Relaxed structures: Pnma Ni2Si(100) on Pnma BaH2(011)

5 cells of Ni2Si(100) on 2 of BaH2(011), with [001] along [100]; the film is strained by −3.6% and −4.3% in the plane and +7.6% along its normal. The learned potential PET-MAD placed the film on the substrate, for up to three pairs of terminations. DFT then relaxed up to 6 Å on each side of the interface, with the rest of the substrate held and the rest of the film rigid, and the same atoms of each slab alone.

The strained slab of Pnma Ni2Si(100) alone (100 Ni and 50 Si atoms), relaxed in r2SCAN+rVV10:
150
Lattice="6.7464 0 0 0 17.6967 0 0 0 25.6" pbc="T T F"
Si 1.125 15.122 6.819
Ni 3.555 15.125 6.811
Ni 3.462 8.076 6.939
Ni 3.403 0.829 6.997
Ni 3.435 4.5 6.963
Ni 3.403 11.721 7.003
Ni 6.59 13.333 7.106
Ni 6.592 16.912 7.104
Ni 6.722 2.657 7.216
Ni 6.663 6.262 7.178
Ni 6.687 9.935 7.197
Si 1.117 8.09 7.547
Si 4.52 2.671 7.629
Si 4.498 9.89 7.702
Si 1.125 4.482 7.773
Si 4.49 6.286 7.769
Si 1.135 0.868 7.894
Si 1.132 11.689 7.911
Si 4.444 13.435 7.929
Si 4.446 16.816 7.928
Ni 2.329 2.696 8.132
Ni 2.258 6.315 8.084
Ni 2.291 9.84 8.111
Ni 2.156 13.626 8.072
Ni 2.155 16.624 8.065
Ni 5.626 0.929 8.536
Ni 5.634 4.468 8.467
Ni 5.676 8.091 8.455
Ni 5.859 15.125 8.513
Ni 5.624 11.637 8.558
Ni 3.134 0.863 9.423
Ni 3.185 4.534 9.421
Ni 3.237 8.048 9.414
Ni 3.13 11.674 9.423
Ni 3.42 15.13 9.438
Ni 0.483 6.261 9.746
Ni 0.492 2.728 9.761
Ni 0.49 9.85 9.763
Ni 0.499 13.29 9.799
Ni 0.5 16.968 9.793
Ni 4.743 2.716 10.048
Ni 4.79 6.277 10.11
Ni 4.762 9.847 10.088
Ni 4.818 13.332 10.243
Ni 4.823 16.924 10.239
Si 2.613 2.734 10.657
Si 5.996 4.487 10.724
Si 2.609 6.292 10.666
Si 6.006 8.063 10.711
Si 2.612 9.818 10.654
Si 2.621 13.404 10.683
Si 2.622 16.849 10.69
Si 6.016 1.012 10.795
Si 6.021 11.558 10.815
Si 6.03 15.128 10.757
Ni 1.406 4.51 11.33
Ni 1.406 8.051 11.326
Ni 1.411 15.127 11.324
Ni 1.426 0.973 11.352
Ni 1.431 11.585 11.354
Ni 3.954 0.992 11.901
Ni 3.972 4.506 11.887
Ni 3.977 8.054 11.887
Ni 3.949 11.574 11.905
Ni 3.969 15.13 11.919
Ni 6.41 2.76 12.296
Ni 6.407 6.281 12.279
Ni 6.414 9.792 12.299
Ni 6.436 13.368 12.322
Ni 6.434 16.892 12.318
Ni 2.202 2.738 12.958
Ni 2.202 6.278 12.958
Ni 2.202 9.817 12.958
Ni 2.202 13.356 12.958
Ni 2.202 16.896 12.958
Si 4.359 2.743 13.362
Si 4.359 6.282 13.362
Si 4.359 9.822 13.362
Si 4.359 13.361 13.362
Si 4.359 16.901 13.362
Si 0.984 0.974 13.533
Si 0.984 4.513 13.533
Si 0.984 8.052 13.533
Si 0.984 11.592 13.533
Si 0.984 15.131 13.533
Ni 5.571 0.968 13.967
Ni 5.571 4.508 13.967
Ni 5.571 8.047 13.967
Ni 5.571 11.586 13.967
Ni 5.571 15.126 13.967
Ni 3.119 0.968 14.499
Ni 3.119 4.508 14.499
Ni 3.119 8.047 14.499
Ni 3.119 11.586 14.499
Ni 3.119 15.126 14.499
Ni 0.417 2.743 14.906
Ni 0.417 6.282 14.906
Ni 0.417 9.822 14.906
Ni 0.417 13.361 14.906
Ni 0.417 16.901 14.906
Ni 4.736 2.739 15.61
Ni 4.736 6.278 15.61
Ni 4.736 9.818 15.61
Ni 4.736 13.357 15.61
Ni 4.736 16.896 15.61
Si 2.546 2.74 15.876
Si 2.546 6.28 15.876
Si 2.546 9.819 15.876
Si 2.546 13.359 15.876
Si 2.546 16.898 15.876
Si 5.905 0.97 16.269
Si 5.905 4.509 16.269
Si 5.905 8.048 16.269
Si 5.905 11.588 16.269
Si 5.905 15.127 16.269
Ni 1.359 0.971 16.433
Ni 1.359 4.511 16.433
Ni 1.359 8.05 16.433
Ni 1.359 11.589 16.433
Ni 1.359 15.129 16.433
Ni 3.737 0.971 17.108
Ni 3.737 4.51 17.108
Ni 3.737 8.05 17.108
Ni 3.737 11.589 17.108
Ni 3.737 15.128 17.108
Ni 6.681 2.74 17.495
Ni 6.681 6.279 17.495
Ni 6.681 9.819 17.495
Ni 6.681 13.358 17.495
Ni 6.681 16.897 17.495
Ni 2.259 2.742 18.14
Ni 2.259 6.281 18.14
Ni 2.259 9.82 18.14
Ni 2.259 13.36 18.14
Ni 2.259 16.899 18.14
Si 4.424 2.738 18.476
Si 4.424 6.278 18.476
Si 4.424 9.817 18.476
Si 4.424 13.356 18.476
Si 4.424 16.896 18.476
Si 1.098 0.972 18.774
Ni 5.646 0.969 18.775
Si 1.098 4.511 18.774
Ni 5.646 4.508 18.775
Ni 5.646 8.047 18.775
Si 1.098 8.05 18.774
Si 1.098 11.59 18.774
Ni 5.646 11.587 18.775
Si 1.098 15.129 18.774
Ni 5.646 15.126 18.775

The interface (40 Ba, 80 H, 100 Ni and 50 Si atoms), relaxed in r2SCAN+rVV10:
270
Lattice="6.7464 0 0 0 17.6967 0 0 0 44.8" pbc="T T F"
H 3.836 0.054 7.189
H 6.288 4.466 7.175
H 3.836 8.902 7.189
H 6.288 13.315 7.175
H 2.4 2.641 7.733
H 0.981 7.066 7.734
H 2.4 11.489 7.733
H 0.981 15.914 7.734
Ba 4.946 2.368 7.91
Ba 5.181 6.792 7.912
Ba 4.946 11.216 7.91
Ba 5.181 15.641 7.912
Ba 1.756 0.407 8.884
Ba 1.622 4.83 8.883
Ba 1.756 9.256 8.884
Ba 1.622 13.678 8.883
H 5.924 0.181 8.995
H 4.2 4.601 8.997
H 5.924 9.03 8.995
H 4.2 13.449 8.997
H 0.107 2.832 10.011
H 3.264 7.255 10.008
H 0.107 11.68 10.011
H 3.264 16.103 10.008
H 3.645 1.917 10.486
H 6.471 6.338 10.483
H 3.645 10.765 10.486
H 6.471 15.186 10.483
H 1.032 0.176 11.393
H 2.341 4.601 11.394
H 1.032 9.024 11.393
H 2.341 13.449 11.394
Ba 4.943 4.293 11.541
Ba 5.177 8.719 11.541
Ba 4.943 13.142 11.541
Ba 5.177 17.567 11.541
Ba 1.619 2.419 12.549
Ba 1.754 6.843 12.549
Ba 1.619 11.267 12.549
Ba 1.754 15.691 12.549
H 5.764 2.114 12.709
H 4.355 6.538 12.709
H 5.764 10.963 12.709
H 4.355 15.387 12.709
H 3.174 0.367 13.63
H 0.199 4.792 13.63
H 3.174 9.216 13.63
H 0.199 13.64 13.63
H 3.572 3.853 14.125
H 6.548 8.277 14.125
H 3.572 12.701 14.125
H 6.548 17.125 14.125
H 0.982 2.106 15.046
H 2.391 6.53 15.046
H 0.982 10.954 15.046
H 2.391 15.379 15.046
Ba 5.127 1.802 15.207
Ba 4.992 6.226 15.207
Ba 5.127 10.65 15.207
Ba 4.992 15.074 15.207
Ba 1.619 4.344 16.199
Ba 1.754 8.768 16.199
Ba 1.619 13.192 16.199
Ba 1.754 17.616 16.199
H 5.764 4.039 16.36
H 4.355 8.464 16.36
H 5.764 12.888 16.36
H 4.355 17.312 16.36
H 3.174 2.293 17.281
H 0.199 6.717 17.281
H 3.174 11.141 17.281
H 0.199 15.565 17.281
H 6.548 1.354 17.776
H 3.572 5.778 17.776
H 6.548 10.202 17.776
H 3.572 14.626 17.776
H 0.982 4.031 18.697
H 2.391 8.456 18.697
H 0.982 12.88 18.697
H 2.391 17.304 18.697
Ba 5.127 3.727 18.858
Ba 4.992 8.151 18.858
Ba 5.127 12.575 18.858
Ba 4.992 16.999 18.858
Ba 1.736 1.854 19.812
Ba 1.645 6.279 19.814
Ba 1.758 10.679 19.831
Ba 1.611 15.112 19.811
H 4.328 1.54 19.986
H 5.796 5.957 19.987
H 4.347 10.397 20.034
H 5.76 14.823 19.999
H 0.269 8.681 20.755
H 3.187 13.139 20.947
H 0.08 17.491 20.92
H 3.278 4.128 20.966
H 6.531 3.236 21.417
H 3.635 7.611 21.362
H 6.451 12.115 21.407
H 3.526 16.593 21.361
H 2.36 1.562 22.277
H 1.081 5.847 22.278
H 2.388 10.335 22.343
H 0.921 14.82 22.298
Ba 4.885 1.25 22.483
Ba 5.256 5.59 22.528
Ba 5.086 14.611 22.495
Ba 4.981 10.041 22.581
H 6.005 7.855 23.122
Ba 1.425 17.12 23.29
Ba 1.726 8.044 23.366
Ba 1.59 12.557 23.375
Ba 1.871 3.754 23.455
H 4.209 12.584 23.754
H 5.467 16.814 24.023
H 0.099 2.078 24.108
H 4.33 3.13 24.137
H 0.264 9.973 24.225
H 3.367 15.818 24.188
H 3.448 5.991 24.335
Ni 4.289 16.686 25.087
Ni 4.244 12.994 25.244
Ni 4.286 2.608 25.601
Si 6.523 2.34 25.68
Ni 4.198 6.05 25.704
Si 6.598 9.681 25.738
Si 3.047 14.859 25.675
Si 3.075 0.749 25.799
Si 6.495 6.057 25.868
Si 6.359 13.227 25.858
Si 6.329 16.614 25.892
Ni 4.365 9.607 25.984
Si 3.038 11.319 26.084
Ni 0.93 14.939 26.333
Ni 0.947 0.588 26.429
Ni 0.877 4.208 26.418
Si 3.119 7.853 26.367
Si 3.122 4.287 26.474
Ni 0.907 7.85 26.508
Ni 0.893 11.504 26.528
Ni 5.13 0.659 26.976
Ni 5.002 14.904 26.954
Ni 5.229 11.528 27.113
Ni 5.325 4.277 27.166
Ni 5.33 7.767 27.163
Ni 2.732 16.601 27.339
Ni 2.52 2.329 27.448
Ni 2.667 13.242 27.392
Ni 2.358 6.066 27.613
Ni 2.402 9.673 27.603
Ni 0.049 2.417 28.037
Ni 6.733 9.656 28.111
Ni 0.095 13.235 28.114
Ni 0.098 16.622 28.097
Ni 0.002 6.037 28.232
Si 4.631 2.455 28.414
Si 4.542 6.036 28.388
Si 4.565 9.63 28.411
Si 4.686 13.187 28.547
Si 4.703 16.652 28.529
Si 1.392 14.931 28.593
Si 1.312 0.679 28.666
Si 1.208 4.218 28.681
Si 1.24 11.424 28.741
Si 1.179 7.858 28.769
Ni 3.398 4.222 29.042
Ni 3.45 0.693 29.106
Ni 3.385 7.836 29.069
Ni 3.412 11.425 29.086
Ni 3.479 14.922 29.145
Ni 5.945 0.722 29.69
Ni 5.875 4.223 29.729
Ni 5.891 11.4 29.719
Ni 5.97 14.923 29.726
Ni 5.843 7.854 29.75
Ni 1.719 2.484 30.135
Ni 1.74 6.024 30.171
Ni 1.719 9.618 30.173
Ni 1.729 13.177 30.159
Ni 1.725 16.651 30.165
Ni 4.216 2.502 30.697
Ni 4.218 6.043 30.67
Ni 4.209 9.605 30.688
Ni 4.226 13.137 30.762
Ni 4.232 16.677 30.76
Si 6.368 6.05 31.118
Si 6.362 2.503 31.16
Si 6.354 9.604 31.154
Si 6.377 13.141 31.158
Si 6.377 16.677 31.167
Si 3.003 0.74 31.338
Si 3.003 4.279 31.338
Si 3.003 7.818 31.338
Si 3.003 11.358 31.338
Si 3.003 14.897 31.338
Ni 0.847 0.744 31.743
Ni 0.847 4.283 31.743
Ni 0.847 7.823 31.743
Ni 0.847 11.362 31.743
Ni 0.847 14.901 31.743
Ni 5.111 0.765 32.37
Ni 5.111 4.305 32.37
Ni 5.111 7.844 32.37
Ni 5.111 11.383 32.37
Ni 5.111 14.923 32.37
Ni 2.555 2.513 32.776
Ni 2.555 6.052 32.776
Ni 2.555 9.591 32.776
Ni 2.555 13.131 32.776
Ni 2.555 16.67 32.776
Ni 0.049 2.519 33.362
Ni 0.049 6.058 33.362
Ni 0.049 9.598 33.362
Ni 0.049 13.137 33.362
Ni 0.049 16.676 33.362
Si 4.645 2.522 33.855
Si 4.645 6.061 33.855
Si 4.645 9.601 33.855
Si 4.645 13.14 33.855
Si 4.645 16.679 33.855
Si 1.225 0.748 34.038
Si 1.225 4.287 34.038
Si 1.225 7.827 34.038
Si 1.225 11.366 34.038
Si 1.225 14.905 34.038
Ni 3.421 0.749 34.439
Ni 3.421 4.289 34.439
Ni 3.421 7.828 34.439
Ni 3.421 11.367 34.439
Ni 3.421 14.907 34.439
Ni 5.847 0.75 34.936
Ni 5.847 4.289 34.936
Ni 5.847 7.828 34.936
Ni 5.847 11.368 34.936
Ni 5.847 14.907 34.936
Ni 1.887 2.518 35.271
Ni 1.887 6.057 35.271
Ni 1.887 9.597 35.271
Ni 1.887 13.136 35.271
Ni 1.887 16.675 35.271
Ni 4.319 2.519 36.098
Ni 4.319 6.058 36.098
Ni 4.319 9.597 36.098
Ni 4.319 13.137 36.098
Ni 4.319 16.676 36.098
Ni 0.888 0.749 36.603
Ni 0.888 4.288 36.603
Ni 0.888 7.827 36.603
Ni 0.888 11.367 36.603
Ni 0.888 14.906 36.603
Si 3.113 0.748 36.764
Si 3.113 4.288 36.764
Si 3.113 7.827 36.764
Si 3.113 11.366 36.764
Si 3.113 14.906 36.764
Si 6.464 2.518 36.979
Si 6.464 6.057 36.979
Si 6.464 9.596 36.979
Si 6.464 13.136 36.979
Si 6.464 16.675 36.979
Ni 5.239 0.749 37.511
Ni 5.239 4.289 37.511
Ni 5.239 7.828 37.511
Ni 5.239 11.367 37.511
Ni 5.239 14.907 37.511
Ni 2.153 2.518 37.698
Ni 2.153 6.058 37.698
Ni 2.153 9.597 37.698
Ni 2.153 13.136 37.698
Ni 2.153 16.675 37.698

The strained slab of Pnma Ni2Si(100) alone (100 Ni and 50 Si atoms), relaxed in r2SCAN+rVV10:
150
Lattice="6.7464 0 0 0 17.6967 0 0 0 25.6" pbc="T T F"
Ni 4.346 2.505 6.832
Si 6.589 2.509 6.829
Ni 4.346 6.048 6.832
Si 6.588 6.047 6.829
Ni 4.346 9.588 6.83
Si 6.587 9.586 6.829
Ni 4.346 13.123 6.831
Si 6.588 13.127 6.828
Ni 4.346 16.666 6.831
Si 6.588 16.663 6.829
Si 3.057 0.738 7.037
Si 3.065 4.276 7.049
Si 3.062 7.818 7.044
Si 3.057 11.355 7.035
Si 3.066 14.895 7.049
Ni 0.929 0.737 7.506
Ni 0.933 4.278 7.507
Ni 0.932 7.817 7.507
Ni 0.929 11.356 7.507
Ni 0.934 14.895 7.508
Ni 5.322 0.737 8.102
Ni 5.325 4.277 8.099
Ni 5.323 7.818 8.1
Ni 5.321 11.356 8.101
Ni 5.324 14.895 8.098
Ni 2.471 2.505 8.526
Ni 2.472 6.048 8.526
Ni 2.472 9.588 8.526
Ni 2.473 13.122 8.526
Ni 2.472 16.667 8.526
Ni 0.046 2.508 9.173
Ni 0.046 6.048 9.173
Ni 0.046 9.587 9.173
Ni 0.046 13.126 9.172
Ni 0.046 16.665 9.173
Si 4.606 2.507 9.394
Si 4.606 6.047 9.394
Si 4.606 9.586 9.395
Si 4.606 13.126 9.394
Si 4.606 16.665 9.394
Si 1.264 0.737 9.746
Si 1.264 4.277 9.746
Si 1.264 7.817 9.746
Si 1.264 11.356 9.745
Si 1.264 14.895 9.746
Ni 3.44 0.737 10.073
Ni 3.44 4.277 10.071
Ni 3.44 7.817 10.072
Ni 3.44 11.355 10.073
Ni 3.44 14.895 10.071
Ni 5.896 0.739 10.749
Ni 5.896 4.279 10.749
Ni 5.896 7.818 10.749
Ni 5.897 11.357 10.749
Ni 5.896 14.896 10.748
Ni 1.765 2.506 11.178
Ni 1.765 6.046 11.178
Ni 1.765 9.585 11.178
Ni 1.765 13.124 11.178
Ni 1.765 16.664 11.178
Ni 4.253 2.509 11.684
Ni 4.252 6.048 11.684
Ni 4.253 9.587 11.685
Ni 4.253 13.127 11.684
Ni 4.253 16.665 11.684
Si 6.398 2.51 12.14
Si 6.397 6.049 12.14
Si 6.398 9.589 12.14
Si 6.398 13.128 12.14
Si 6.398 16.667 12.14
Si 3.04 0.733 12.328
Si 3.04 4.273 12.328
Si 3.04 7.812 12.328
Si 3.04 11.351 12.328
Si 3.04 14.891 12.328
Ni 0.884 0.738 12.733
Ni 0.884 4.277 12.733
Ni 0.884 7.816 12.733
Ni 0.884 11.356 12.733
Ni 0.884 14.895 12.733
Ni 5.149 0.759 13.36
Ni 5.149 4.298 13.36
Ni 5.149 7.838 13.36
Ni 5.149 11.377 13.36
Ni 5.149 14.916 13.36
Ni 2.592 2.507 13.766
Ni 2.592 6.046 13.766
Ni 2.592 9.585 13.766
Ni 2.592 13.125 13.766
Ni 2.592 16.664 13.766
Ni 0.086 2.513 14.352
Ni 0.086 6.052 14.352
Ni 0.086 9.591 14.352
Ni 0.086 13.131 14.352
Ni 0.086 16.67 14.352
Si 4.682 2.515 14.845
Si 4.682 6.055 14.845
Si 4.682 9.594 14.845
Si 4.682 13.133 14.845
Si 4.682 16.673 14.845
Si 1.262 0.742 15.028
Si 1.262 4.281 15.028
Si 1.262 7.82 15.028
Si 1.262 11.36 15.028
Si 1.262 14.899 15.028
Ni 3.458 0.743 15.429
Ni 3.458 4.282 15.429
Ni 3.458 7.822 15.429
Ni 3.458 11.361 15.429
Ni 3.458 14.9 15.429
Ni 5.884 0.743 15.926
Ni 5.884 4.283 15.926
Ni 5.884 7.822 15.926
Ni 5.884 11.361 15.926
Ni 5.884 14.901 15.926
Ni 1.925 2.512 16.261
Ni 1.925 6.051 16.261
Ni 1.925 9.59 16.261
Ni 1.925 13.13 16.261
Ni 1.925 16.669 16.261
Ni 4.357 2.512 17.088
Ni 4.357 6.052 17.088
Ni 4.357 9.591 17.088
Ni 4.357 13.13 17.088
Ni 4.357 16.67 17.088
Ni 0.925 0.743 17.593
Ni 0.925 4.282 17.593
Ni 0.925 7.821 17.593
Ni 0.925 11.361 17.593
Ni 0.925 14.9 17.593
Si 3.151 0.742 17.754
Si 3.151 4.281 17.754
Si 3.151 7.821 17.754
Si 3.151 11.36 17.754
Si 3.151 14.899 17.754
Si 6.501 2.511 17.969
Si 6.501 6.051 17.969
Si 6.501 9.59 17.969
Si 6.501 13.13 17.969
Si 6.501 16.669 17.969
Ni 5.276 0.743 18.501
Ni 5.276 4.282 18.501
Ni 5.276 7.822 18.501
Ni 5.276 11.361 18.501
Ni 5.276 14.9 18.501
Ni 2.191 2.512 18.689
Ni 2.191 6.051 18.689
Ni 2.191 9.591 18.689
Ni 2.191 13.13 18.689
Ni 2.191 16.669 18.689
